Relaxed structures from a DFT study of Ir on Mo's site at the 1/2⟨111⟩ edge dislocation in Mo (Im-3m)

They can include metastable forms and reference structures, such as a clean host or a free molecule. Learned potentials proposed many of the starting structures, and made any amorphous part.

The defect in the dipole's cell (IrMo608), relaxed in PBEsol with the first 427 atoms held:
609
Lattice="39.4671 0 0 0.48 30.9928 -2.5555 0 0 7.6665" pbc="T T T"
Mo 0.737 15.525 -1.279
Mo 3.352 15.666 -1.283
Mo 16.553 15.688 -1.271
Mo 5.978 15.79 -1.285
Mo 13.926 15.808 -1.269
Mo 8.623 15.868 -1.281
Mo 11.278 15.875 -1.274
Mo 29.684 19.533 -1.282
Mo 27.104 19.623 -1.289
Mo 32.266 19.604 -1.273
Mo 24.531 19.795 -1.278
Mo 34.839 19.768 -1.281
Mo 37.435 19.928 -1.289
Mo 21.933 19.953 -1.27
Mo 0.596 20.058 -1.292
Mo 19.305 20.083 -1.265
Mo 3.249 20.169 -1.292
Mo 16.651 20.191 -1.264
Mo 5.921 20.255 -1.288
Mo 8.605 20.305 -1.281
Mo 11.294 20.31 -1.274
Mo 13.979 20.27 -1.267
Mo 27.971 24.166 -1.327
Mo 25.057 24.304 -1.307
Mo 22.265 24.427 -1.293
Mo 37.087 24.398 -1.264
Mo 19.516 24.539 -1.283
Mo 39.84 24.508 -1.276
Mo 3.116 24.606 -1.279
Mo 16.776 24.633 -1.279
Mo 5.853 24.684 -1.278
Mo 8.585 24.732 -1.278
Mo 11.314 24.739 -1.277
Mo 14.043 24.704 -1.277
Mo 28.253 28.445 -1.284
Mo 31.094 28.434 -1.273
Mo 33.944 28.545 -1.273
Mo 25.401 28.574 -1.285
Mo 22.545 28.731 -1.287
Mo 36.798 28.696 -1.271
Mo 39.632 28.833 -1.274
Mo 19.711 28.874 -1.284
Mo 2.982 28.958 -1.275
Mo 16.897 29.002 -1.282
Mo 5.782 29.067 -1.276
Mo 8.563 29.141 -1.276
Mo 14.105 29.103 -1.283
Mo 11.332 29.156 -1.281
Mo 31.349 24.154 -1.236
Mo 34.287 24.279 -1.249
Mo 7.921 9.15 -0.061
Mo 0.536 0.027 -0.001
Mo 17.433 0.123 -0.001
Mo 3.369 0.162 -0.002
Mo 6.193 0.287 -0.003
Mo 14.602 0.259 -0.001
Mo 8.998 0.365 -0.001
Mo 11.792 0.355 -0.001
Mo 37.024 4.211 -0.005
Mo 0.342 4.321 -0.009
Mo 3.151 4.448 -0.015
Mo 6.005 4.602 -0.018
Mo 14.806 4.567 0.015
Mo 11.882 4.737 0
Mo 8.942 4.756 -0.001
Mo 36.887 8.604 0.007
Mo 39.581 8.703 0.005
Mo 2.783 8.817 0
Mo 5.402 8.957 -0.021
Mo 10.372 9.237 0.008
Mo 36.768 13.08 0.011
Mo 39.395 13.207 0.009
Mo 2.541 13.349 0.006
Mo 5.145 13.5 0.004
Mo 7.76 13.626 0.002
Mo 13.021 13.609 -0.001
Mo 10.391 13.67 0
Mo 34.056 17.456 -0.006
Mo 36.662 17.604 -0.008
Mo 39.271 17.75 -0.011
Mo 2.426 17.883 -0.013
Mo 18.353 17.864 0.012
Mo 5.066 17.995 -0.012
Mo 15.719 17.981 0.014
Mo 7.724 18.072 -0.007
Mo 10.396 18.096 0.002
Mo 13.065 18.064 0.01
Mo 28.889 21.777 -0.039
Mo 31.322 21.8 0.047
Mo 26.404 21.953 -0.046
Mo 33.816 21.99 0.031
Mo 23.836 22.123 -0.01
Mo 36.407 22.143 0.001
Mo 21.19 22.253 0.002
Mo 39.064 22.264 -0.007
Mo 2.286 22.367 -0.008
Mo 15.813 22.448 0.007
Mo 18.508 22.36 0.006
Mo 4.986 22.452 -0.007
Mo 7.693 22.509 -0.004
Mo 10.401 22.529 0.001
Mo 13.109 22.507 0.004
Mo 30.154 26.221 -0.002
Mo 27.205 26.314 -0.014
Mo 33.105 26.345 0.016
Mo 24.314 26.489 -0.017
Mo 35.979 26.508 0.014
Mo 21.483 26.634 -0.013
Mo 38.8 26.642 0.008
Mo 2.124 26.756 0.004
Mo 18.688 26.756 -0.007
Mo 4.898 26.854 0.002
Mo 7.657 26.924 0.001
Mo 10.407 26.95 0
Mo 13.156 26.926 -0.003
Mo 15.914 26.857 -0.004
Mo 32.944 30.681 0
Mo 35.763 30.797 -0.001
Mo 38.594 30.931 -0.001
Mo 12.836 9.119 0.058
Mo 4.847 6.682 1.25
Mo 7.726 6.818 1.226
Mo 26.007 24.257 1.242
Mo 36.157 2.006 1.274
Mo 38.969 2.127 1.272
Mo 2.33 2.26 1.269
Mo 5.179 2.408 1.269
Mo 8.033 2.543 1.271
Mo 13.721 2.477 1.281
Mo 10.875 2.571 1.279
Mo 36.044 6.367 1.277
Mo 38.785 6.46 1.275
Mo 2.066 6.567 1.267
Mo 14.068 6.742 1.31
Mo 11.056 6.852 1.3
Mo 35.934 10.801 1.29
Mo 38.594 10.906 1.29
Mo 1.764 11.03 1.288
Mo 4.369 11.178 1.281
Mo 6.945 11.353 1.271
Mo 12.107 11.42 1.286
Mo 9.524 11.462 1.274
Mo 35.846 15.293 1.283
Mo 38.463 15.43 1.279
Mo 1.608 15.573 1.275
Mo 4.225 15.71 1.271
Mo 6.857 15.822 1.271
Mo 14.804 15.772 1.287
Mo 9.509 15.879 1.276
Mo 12.163 15.86 1.284
Mo 30.546 19.54 1.279
Mo 27.963 19.579 1.267
Mo 25.39 19.734 1.272
Mo 33.125 19.651 1.282
Mo 35.701 19.825 1.271
Mo 22.803 19.905 1.283
Mo 20.184 20.042 1.288
Mo 38.308 19.973 1.265
Mo 1.477 20.097 1.264
Mo 4.138 20.201 1.263
Mo 14.872 20.248 1.29
Mo 17.538 20.157 1.291
Mo 6.814 20.276 1.27
Mo 9.502 20.311 1.276
Mo 12.19 20.302 1.284
Mo 29.027 24.149 1.255
Mo 32.351 24.185 1.327
Mo 35.228 24.321 1.302
Mo 23.188 24.387 1.257
Mo 38.007 24.436 1.286
Mo 1.288 24.542 1.279
Mo 20.43 24.503 1.27
Mo 4.029 24.635 1.277
Mo 17.689 24.604 1.276
Mo 6.765 24.704 1.276
Mo 9.495 24.739 1.278
Mo 12.223 24.732 1.278
Mo 14.953 24.684 1.278
Mo 29.2 28.429 1.274
Mo 26.354 28.522 1.272
Mo 32.042 28.46 1.282
Mo 34.896 28.595 1.284
Mo 23.495 28.68 1.269
Mo 37.745 28.743 1.284
Mo 20.653 28.828 1.27
Mo 1.106 28.876 1.282
Mo 3.917 28.997 1.28
Mo 17.833 28.961 1.272
Mo 6.712 29.097 1.28
Mo 12.255 29.145 1.275
Mo 15.033 29.074 1.272
Mo 9.486 29.154 1.278
Mo 37.95 4.246 2.55
Mo 1.275 4.361 2.545
Mo 4.096 4.495 2.539
Mo 6.971 4.659 2.537
Mo 6.254 9.014 2.521
Mo 8.748 9.203 2.507
Mo 34.926 17.504 2.549
Mo 37.531 17.654 2.547
Mo 0.676 17.796 2.544
Mo 3.303 17.923 2.542
Mo 5.95 18.025 2.544
Mo 29.695 21.763 2.547
Mo 27.233 21.879 2.495
Mo 24.703 22.072 2.538
Mo 0.491 22.3 2.548
Mo 3.185 22.398 2.547
Mo 5.887 22.475 2.549
Mo 25.269 26.432 2.539
Mo 22.421 26.589 2.541
Mo 19.617 26.718 2.547
Mo 1.48 0.072 2.554
Mo 4.312 0.206 2.554
Mo 15.544 0.216 2.554
Mo 7.13 0.321 2.553
Mo 12.727 0.331 2.556
Mo 9.93 0.373 2.554
Mo 35.176 4.148 2.552
Mo 12.871 4.684 2.567
Mo 9.923 4.78 2.555
Mo 37.787 8.635 2.562
Mo 1.008 8.739 2.56
Mo 3.665 8.86 2.552
Mo 13.665 9.045 2.599
Mo 11.18 9.222 2.593
Mo 37.646 13.12 2.566
Mo 0.801 13.253 2.564
Mo 3.409 13.399 2.561
Mo 6.015 13.547 2.559
Mo 13.892 13.569 2.553
Mo 8.635 13.652 2.557
Mo 11.269 13.661 2.556
Mo 32.312 17.377 2.552
Mo 19.227 17.82 2.566
Mo 16.6 17.945 2.569
Mo 13.952 18.041 2.567
Mo 8.614 18.086 2.55
Mo 11.287 18.092 2.56
Mo 32.148 21.854 2.614
Mo 34.668 22.046 2.574
Mo 22.076 22.214 2.556
Mo 37.289 22.186 2.553
Mo 19.405 22.326 2.561
Mo 16.712 22.421 2.562
Mo 8.596 22.52 2.553
Mo 11.304 22.526 2.557
Mo 14.012 22.491 2.56
Mo 31.135 26.246 2.554
Mo 28.195 26.261 2.554
Mo 34.071 26.401 2.572
Mo 36.924 26.555 2.568
Mo 39.732 26.682 2.562
Mo 3.05 26.791 2.558
Mo 16.837 26.826 2.55
Mo 5.819 26.882 2.557
Mo 8.574 26.938 2.556
Mo 11.323 26.948 2.554
Mo 14.074 26.907 2.552
Mo 33.881 30.716 2.556
Mo 36.706 30.841 2.555
Mo 39.539 30.976 2.555
Mo 34.292 1.935 3.829
Mo 37.092 2.045 3.829
Mo 0.443 2.17 3.827
Mo 3.277 2.308 3.824
Mo 14.674 2.425 3.839
Mo 6.132 2.458 3.825
Mo 8.98 2.568 3.826
Mo 11.822 2.555 3.837
Mo 36.957 6.397 3.832
Mo 0.233 6.494 3.828
Mo 2.987 6.605 3.816
Mo 5.788 6.724 3.801
Mo 8.73 6.847 3.791
Mo 36.823 10.834 3.845
Mo 39.476 10.945 3.845
Mo 2.636 11.076 3.842
Mo 5.231 11.236 3.833
Mo 7.805 11.399 3.826
Mo 12.967 11.376 3.841
Mo 10.387 11.468 3.835
Mo 34.094 15.213 3.839
Mo 36.719 15.337 3.837
Mo 39.334 15.478 3.833
Mo 2.48 15.62 3.828
Mo 15.679 15.732 3.841
Mo 5.101 15.752 3.825
Mo 7.739 15.848 3.828
Mo 13.045 15.837 3.841
Mo 10.394 15.881 3.835
Mo 28.822 19.548 3.825
Mo 31.406 19.565 3.838
Mo 26.245 19.673 3.825
Mo 33.982 19.707 3.835
Mo 23.668 19.852 3.836
Mo 36.566 19.879 3.825
Mo 21.06 19.999 3.843
Mo 39.184 20.016 3.82
Mo 2.362 20.134 3.819
Mo 18.423 20.121 3.846
Mo 5.028 20.23 3.821
Mo 15.762 20.221 3.846
Mo 7.709 20.293 3.827
Mo 10.398 20.313 3.834
Mo 13.085 20.288 3.841
Mo 30.25 24.149 3.846
Mo 26.979 24.205 3.786
Mo 24.119 24.346 3.808
Mo 21.346 24.466 3.824
Mo 38.925 24.473 3.838
Mo 2.202 24.575 3.833
Mo 18.602 24.572 3.83
Mo 4.942 24.661 3.832
Mo 7.675 24.72 3.832
Mo 10.405 24.741 3.833
Mo 13.133 24.72 3.833
Mo 15.864 24.66 3.832
Mo 30.148 28.426 3.835
Mo 27.305 28.478 3.828
Mo 32.991 28.498 3.837
Mo 24.448 28.627 3.825
Mo 35.848 28.646 3.84
Mo 21.598 28.781 3.825
Mo 38.689 28.789 3.839
Mo 2.045 28.918 3.836
Mo 18.771 28.919 3.827
Mo 4.851 29.034 3.835
Mo 15.964 29.04 3.828
Mo 7.638 29.122 3.835
Mo 13.179 29.128 3.829
Mo 10.409 29.159 3.832
Mo 12.106 6.833 3.881
Mo 33.33 24.232 3.87
Mo 36.161 24.359 3.853
Mo 2.425 0.117 5.11
Mo 5.254 0.248 5.109
Mo 16.488 0.17 5.109
Mo 8.065 0.348 5.109
Mo 13.663 0.298 5.111
Mo 10.86 0.369 5.109
Mo 36.099 4.179 5.106
Mo 38.878 4.283 5.103
Mo 2.211 4.403 5.099
Mo 5.047 4.546 5.093
Mo 13.843 4.626 5.127
Mo 7.948 4.712 5.099
Mo 10.895 4.772 5.108
Mo 38.685 8.668 5.117
Mo 1.898 8.776 5.114
Mo 4.54 8.907 5.101
Mo 7.095 9.082 5.061
Mo 9.574 9.234 5.087
Mo 35.888 13.042 5.121
Mo 38.521 13.163 5.121
Mo 1.672 13.3 5.119
Mo 4.277 13.45 5.115
Mo 14.762 13.523 5.107
Mo 6.886 13.59 5.114
Mo 12.146 13.64 5.111
Mo 9.513 13.667 5.112
Mo 33.185 17.413 5.106
Mo 35.794 17.554 5.105
Mo 38.4 17.703 5.101
Mo 1.55 17.84 5.099
Mo 17.478 17.906 5.124
Mo 4.184 17.96 5.098
Mo 14.837 18.013 5.123
Mo 6.836 18.051 5.101
Mo 9.504 18.094 5.109
Mo 12.177 18.081 5.118
Mo 28.059 21.819 5.053
Mo 30.495 21.768 5.135
Mo 25.558 22.018 5.081
Mo 35.532 22.096 5.119
Mo 22.958 22.17 5.108
Mo 38.174 22.226 5.106
Mo 1.388 22.334 5.103
Mo 20.299 22.291 5.116
Mo 4.085 22.426 5.103
Mo 17.611 22.392 5.118
Mo 6.79 22.494 5.105
Mo 9.499 22.527 5.11
Mo 12.207 22.519 5.113
Mo 14.913 22.471 5.117
Mo 29.181 26.228 5.112
Mo 32.129 26.291 5.121
Mo 26.233 26.372 5.093
Mo 23.365 26.541 5.095
Mo 35.029 26.457 5.126
Mo 37.864 26.6 5.121
Mo 1.196 26.72 5.116
Mo 20.548 26.677 5.101
Mo 3.974 26.824 5.113
Mo 17.761 26.792 5.105
Mo 6.739 26.905 5.112
Mo 9.491 26.947 5.111
Mo 12.239 26.94 5.108
Mo 14.993 26.884 5.107
Mo 32.009 30.654 5.112
Mo 34.821 30.755 5.111
Mo 37.65 30.886 5.111
Mo 12.011 9.179 5.168
Mo 32.975 21.922 5.159
Mo 6.746 6.771 6.35
Mo 35.223 1.969 6.385
Mo 38.03 2.085 6.383
Mo 1.385 2.214 6.382
Mo 4.227 2.357 6.38
Mo 15.628 2.372 6.396
Mo 7.084 2.505 6.384
Mo 12.77 2.521 6.391
Mo 9.927 2.575 6.386
Mo 37.871 6.428 6.387
Mo 1.149 6.53 6.381
Mo 3.913 6.644 6.367
Mo 13.098 6.794 6.433
Mo 9.837 6.851 6.375
Mo 37.71 10.868 6.401
Mo 0.888 10.987 6.401
Mo 3.505 11.125 6.396
Mo 6.089 11.297 6.385
Mo 13.826 11.325 6.396
Mo 8.665 11.438 6.381
Mo 11.248 11.452 6.396
Mo 34.971 15.251 6.394
Mo 37.592 15.383 6.391
Mo 19.166 15.547 -1.276
Mo 23.384 8.578 -0.065
Mo 26 4.095 0.004
Mo 28.742 4.064 -0.008
Mo 31.498 4.064 -0.001
Mo 34.254 4.12 -0.003
Mo 23.233 4.165 0.011
Mo 20.461 4.284 0.006
Mo 17.655 4.411 0.012
Mo 26.074 8.508 0.032
Mo 28.757 8.474 0.013
Mo 31.473 8.481 0.003
Mo 34.185 8.527 0.006
Mo 20.673 8.673 -0.011
Mo 17.996 8.785 -0.005
Mo 15.368 8.926 0.015
Mo 28.776 12.896 -0.015
Mo 31.456 12.915 0.004
Mo 26.118 12.954 -0.014
Mo 34.121 12.977 0.009
Mo 23.467 13.067 -0.009
Mo 20.845 13.177 -0.012
Mo 18.233 13.32 -0.009
Mo 15.631 13.474 -0.004
Mo 28.803 17.338 -0.002
Mo 31.436 17.349 -0.004
Mo 26.179 17.43 0
Mo 23.573 17.576 0.003
Mo 20.969 17.726 0.008
Mo 30.145 30.628 -0.001
Mo 27.349 30.668 -0.003
Mo 24.531 30.783 0
Mo 21.697 30.924 -0.001
Mo 30.586 1.849 1.274
Mo 25.041 1.925 1.281
Mo 27.819 1.856 1.28
Mo 33.362 1.905 1.274
Mo 22.242 2.04 1.281
Mo 19.424 2.173 1.285
Mo 16.58 2.319 1.284
Mo 25.121 6.319 1.278
Mo 27.848 6.27 1.278
Mo 30.577 6.263 1.279
Mo 33.307 6.298 1.278
Mo 22.389 6.399 1.277
Mo 19.646 6.497 1.28
Mo 16.887 6.613 1.294
Mo 27.879 10.697 1.272
Mo 30.569 10.688 1.279
Mo 33.257 10.725 1.286
Mo 22.536 10.841 1.26
Mo 25.2 10.75 1.263
Mo 19.889 10.955 1.262
Mo 17.27 11.093 1.269
Mo 14.682 11.265 1.28
Mo 27.909 15.138 1.27
Mo 30.562 15.12 1.275
Mo 25.268 15.229 1.267
Mo 33.214 15.18 1.283
Mo 22.646 15.355 1.271
Mo 20.036 15.497 1.278
Mo 17.425 15.642 1.284
Mo 21.576 8.638 2.531
Mo 24.247 8.555 2.512
Mo 18.886 8.746 2.548
Mo 27.01 12.947 2.536
Mo 24.354 13.015 2.54
Mo 21.725 13.123 2.549
Mo 19.103 13.271 2.545
Mo 18.379 0.076 2.554
Mo 24.161 4.147 2.559
Mo 26.923 4.063 2.55
Mo 29.665 4.053 2.555
Mo 32.416 4.078 2.553
Mo 21.398 4.256 2.569
Mo 18.594 4.365 2.564
Mo 15.763 4.51 2.57
Mo 26.94 8.493 2.607
Mo 29.667 8.472 2.557
Mo 32.381 8.492 2.56
Mo 35.087 8.55 2.562
Mo 16.236 8.875 2.561
Mo 29.675 12.902 2.553
Mo 32.347 12.93 2.561
Mo 35.006 13.008 2.566
Mo 16.498 13.422 2.551
Mo 29.681 17.33 2.553
Mo 27.052 17.39 2.554
Mo 24.441 17.524 2.558
Mo 21.839 17.677 2.561
Mo 28.282 30.645 2.554
Mo 31.076 30.637 2.555
Mo 25.473 30.739 2.554
Mo 22.643 30.877 2.555
Mo 28.743 1.844 3.834
Mo 25.969 1.898 3.837
Mo 31.51 1.861 3.829
Mo 23.178 1.997 3.837
Mo 20.365 2.127 3.838
Mo 17.531 2.268 3.84
Mo 26.042 6.267 3.815
Mo 28.758 6.262 3.835
Mo 31.485 6.271 3.834
Mo 34.221 6.317 3.833
Mo 20.561 6.463 3.834
Mo 17.809 6.572 3.843
Mo 28.775 10.69 3.832
Mo 31.464 10.696 3.837
Mo 34.152 10.747 3.843
Mo 23.443 10.776 3.833
Mo 26.103 10.758 3.803
Mo 20.769 10.915 3.817
Mo 18.139 11.046 3.821
Mo 15.54 11.203 3.83
Mo 28.794 15.125 3.828
Mo 31.448 15.133 3.834
Mo 26.145 15.19 3.823
Mo 23.518 15.31 3.824
Mo 20.905 15.45 3.83
Mo 18.296 15.594 3.837
Mo 23.33 6.401 3.852
Mo 15.018 6.694 3.859
Mo 19.325 0.028 5.109
Mo 25.082 4.118 5.114
Mo 27.833 4.063 5.113
Mo 30.582 4.055 5.109
Mo 33.334 4.097 5.108
Mo 22.316 4.21 5.115
Mo 19.528 4.324 5.119
Mo 16.711 4.458 5.125
Ir 25.163 8.528 5.106
Mo 27.903 8.478 5.113
Mo 30.586 8.474 5.116
Mo 33.281 8.508 5.116
Mo 22.426 8.608 5.095
Mo 35.987 8.576 5.118
Mo 19.763 8.709 5.098
Mo 17.115 8.829 5.111
Mo 14.513 8.981 5.137
Mo 27.893 12.917 5.102
Mo 30.566 12.905 5.111
Mo 25.234 12.985 5.096
Mo 33.235 12.95 5.119
Mo 22.595 13.092 5.096
Mo 19.973 13.223 5.1
Mo 17.366 13.37 5.104
Mo 30.558 17.334 5.108
Mo 27.925 17.358 5.109
Mo 25.309 17.475 5.112
Mo 22.706 17.627 5.116
Mo 20.099 17.773 5.12
Mo 29.214 30.632 5.111
Mo 26.411 30.701 5.109
Mo 23.585 30.828 5.111
Mo 20.75 30.972 5.11
Mo 29.664 1.843 6.389
Mo 26.895 1.872 6.391
Mo 32.435 1.881 6.385
Mo 24.112 1.962 6.392
Mo 21.304 2.081 6.392
Mo 18.478 2.219 6.396
Mo 24.2 6.31 6.409
Mo 26.914 6.311 6.371
Mo 29.667 6.261 6.389
Mo 32.398 6.28 6.39
Mo 35.131 6.341 6.389
Mo 21.475 6.429 6.386
Mo 18.731 6.535 6.394
Mo 15.955 6.652 6.411
Mo 26.959 10.677 6.361
Mo 29.671 10.686 6.388
Mo 32.363 10.71 6.395
Mo 24.297 10.807 6.389
Mo 35.043 10.773 6.4
Mo 21.651 10.878 6.371
Mo 19.014 10.999 6.375
Mo 16.402 11.146 6.383
Mo 29.678 15.117 6.385
Mo 27.026 15.162 6.379
Mo 32.331 15.153 6.392
Mo 24.393 15.265 6.378
Mo 21.775 15.404 6.383

The defect in the perfect supercell (IrMo215), relaxed in PBEsol with the first 40 atoms held:
216
Lattice="21.6841 0 0 10.8421 19.9182 3.8332 0 0 7.6665" pbc="T T T"
Mo 13.553 0 0
Mo 14.456 0 2.556
Mo 14.456 8.853 2.556
Mo 9.035 13.279 2.556
Mo 11.746 13.279 2.556
Mo 14.456 13.279 2.556
Mo 17.167 13.279 2.556
Mo 13.553 2.213 3.833
Mo 13.553 6.639 3.833
Mo 13.553 11.066 3.833
Mo 21.684 15.492 3.833
Mo 24.395 15.492 3.833
Mo 27.105 15.492 3.833
Mo 12.649 0 5.111
Mo 12.649 8.853 5.111
Mo 9.939 13.279 5.111
Mo 12.649 13.279 5.111
Mo 15.36 13.279 5.111
Mo 18.07 13.279 5.111
Mo 23.491 17.705 5.111
Mo 26.202 17.705 5.111
Mo 11.746 11.066 6.389
Mo 14.456 11.066 6.389
Mo 19.877 15.492 6.389
Mo 22.588 15.492 6.389
Mo 25.298 15.492 6.389
Mo 28.009 15.492 6.389
Mo 13.553 8.853 7.667
Mo 10.842 13.279 7.667
Mo 13.553 13.279 7.667
Mo 16.263 13.279 7.667
Mo 24.395 17.705 7.667
Mo 12.649 11.066 8.944
Mo 15.36 11.066 8.944
Mo 20.781 15.492 8.944
Mo 23.491 15.492 8.944
Mo 26.202 15.492 8.944
Mo 28.912 15.492 8.944
Mo 22.588 17.705 10.222
Mo 25.298 17.705 10.222
Mo 2.711 0.003 0
Mo 5.42 0.003 0.001
Mo 10.842 0 0
Mo 16.264 0.001 0
Mo 18.975 0.001 0
Mo 1.796 2.181 1.299
Mo 7.225 2.214 1.279
Mo 9.939 2.212 1.28
Mo 12.649 2.213 1.278
Mo 15.359 2.213 1.277
Mo 18.073 2.214 1.276
Mo 20.782 2.213 1.274
Mo 4.487 2.25 1.258
Mo 7.227 6.638 1.279
Mo 9.939 6.641 1.28
Mo 12.649 6.64 1.278
Mo 15.359 6.639 1.277
Mo 23.479 6.669 1.297
Mo 6.315 0.014 2.547
Mo 22.611 4.425 2.498
Mo 6.316 8.84 2.547
Mo 3.615 0.004 2.557
Mo 9.034 0 2.557
Mo 11.745 0 2.555
Mo 17.167 0 2.555
Mo 19.879 0.003 2.555
Mo 3.625 4.427 2.596
Mo 6.312 4.428 2.569
Mo 9.032 4.426 2.556
Mo 11.745 4.426 2.557
Mo 14.457 4.426 2.555
Mo 17.166 4.426 2.554
Mo 19.881 4.427 2.554
Mo 25.297 8.848 2.556
Mo 9.034 8.852 2.557
Mo 11.745 8.853 2.556
Mo 17.167 8.852 2.556
Mo 19.879 8.851 2.554
Mo 22.583 8.863 2.562
Mo 19.877 13.278 2.555
Mo 22.587 13.278 2.556
Mo 25.298 13.278 2.555
Mo 28.009 13.278 2.556
Mo 2.71 2.215 3.833
Mo 5.419 2.216 3.834
Mo 8.13 2.216 3.835
Mo 10.842 2.213 3.834
Mo 16.264 2.213 3.833
Mo 18.976 2.214 3.832
Mo 21.687 2.215 3.833
Mo 5.419 6.638 3.832
Mo 8.13 6.638 3.835
Mo 10.841 6.639 3.834
Mo 16.264 6.639 3.832
Mo 18.976 6.637 3.832
Mo 21.687 6.638 3.831
Mo 24.396 6.638 3.833
Mo 8.13 11.064 3.831
Mo 10.842 11.066 3.833
Mo 16.263 11.066 3.833
Mo 18.976 11.064 3.835
Mo 21.683 11.064 3.834
Mo 24.395 11.067 3.833
Mo 27.105 11.063 3.833
Mo 10.843 15.493 3.834
Mo 13.553 15.492 3.834
Mo 16.263 15.493 3.834
Mo 18.974 15.493 3.834
Mo 29.816 15.493 3.833
Mo 1.808 0.004 5.11
Mo 7.226 0.002 5.112
Mo 9.939 0.001 5.111
Mo 15.36 0 5.111
Mo 18.071 0 5.109
Mo 20.79 0.013 5.12
Mo 7.225 4.426 5.112
Mo 9.939 4.427 5.113
Mo 12.649 4.426 5.111
Mo 15.361 4.427 5.109
Mo 18.074 4.426 5.11
Mo 20.794 4.425 5.098
Mo 23.48 4.426 5.07
Mo 20.791 8.838 5.119
Mo 23.49 8.849 5.109
Mo 7.226 8.85 5.111
Mo 9.939 8.853 5.111
Mo 15.361 8.853 5.112
Mo 18.072 8.853 5.109
Mo 26.208 8.864 5.104
Mo 7.228 13.278 5.111
Mo 20.781 13.277 5.111
Mo 23.492 13.279 5.111
Mo 26.203 13.28 5.11
Mo 9.938 17.704 5.112
Mo 12.65 17.708 5.111
Mo 15.36 17.706 5.11
Mo 18.07 17.707 5.11
Mo 20.779 17.706 5.11
Mo 28.913 17.706 5.112
Mo 4.495 4.428 5.169
Mo 3.626 2.183 6.367
Mo 6.324 2.215 6.393
Mo 9.033 2.214 6.39
Mo 11.747 2.213 6.389
Mo 14.456 2.213 6.388
Mo 17.167 2.212 6.387
Mo 19.878 2.214 6.387
Mo 22.617 2.249 6.409
Mo 6.324 6.639 6.393
Mo 9.032 6.639 6.39
Mo 11.747 6.64 6.389
Mo 14.456 6.639 6.388
Mo 17.167 6.641 6.387
Mo 19.88 6.639 6.386
Mo 22.619 6.602 6.408
Mo 25.309 6.672 6.366
Mo 6.326 11.067 6.388
Mo 9.035 11.065 6.388
Mo 17.168 11.065 6.389
Mo 19.877 11.064 6.389
Mo 22.588 11.065 6.39
Mo 25.297 11.063 6.388
Mo 9.035 15.493 6.389
Mo 11.745 15.491 6.39
Mo 14.455 15.492 6.389
Mo 17.166 15.493 6.389
Mo 11.74 19.907 6.396
Mo 0.002 0.002 7.666
Mo 8.13 0.002 7.665
Ir 2.712 4.425 7.669
Mo 5.458 4.428 7.67
Mo 8.144 4.426 7.673
Mo 10.841 4.427 7.667
Mo 13.553 4.426 7.667
Mo 16.264 4.426 7.666
Mo 18.961 4.427 7.661
Mo 21.647 4.426 7.662
Mo 21.686 8.85 7.665
Mo 24.395 8.85 7.666
Mo 5.42 8.851 7.667
Mo 8.13 8.852 7.666
Mo 10.841 8.852 7.667
Mo 16.263 8.852 7.666
Mo 18.975 8.851 7.667
Mo 8.131 13.278 7.667
Mo 18.974 13.278 7.666
Mo 21.685 13.278 7.666
Mo 24.394 13.279 7.666
Mo 27.105 13.278 7.666
Mo 10.843 17.708 7.667
Mo 13.553 17.703 7.667
Mo 16.264 17.707 7.665
Mo 18.972 17.707 7.665
Mo 21.684 17.706 7.666
Mo 27.105 17.705 7.667
Mo 29.817 17.707 7.669
Mo 4.488 6.604 8.924
Mo 18.073 6.639 8.943
Mo 20.782 6.638 8.941
Mo 7.228 11.065 8.944
Mo 9.937 11.065 8.944
Mo 18.07 11.065 8.945
Mo 20.78 11.066 8.944
Mo 23.492 11.063 8.944
Mo 26.202 11.065 8.943
Mo 9.939 15.493 8.944
Mo 12.65 15.493 8.945
Mo 15.361 15.492 8.944
Mo 18.07 15.493 8.944
Mo 15.365 19.908 8.938
Mo 11.746 17.706 10.223
Mo 14.456 17.708 10.222
Mo 17.168 17.705 10.222
Mo 19.877 17.706 10.221
Mo 28.01 17.706 10.222
Mo 30.72 17.706 10.222
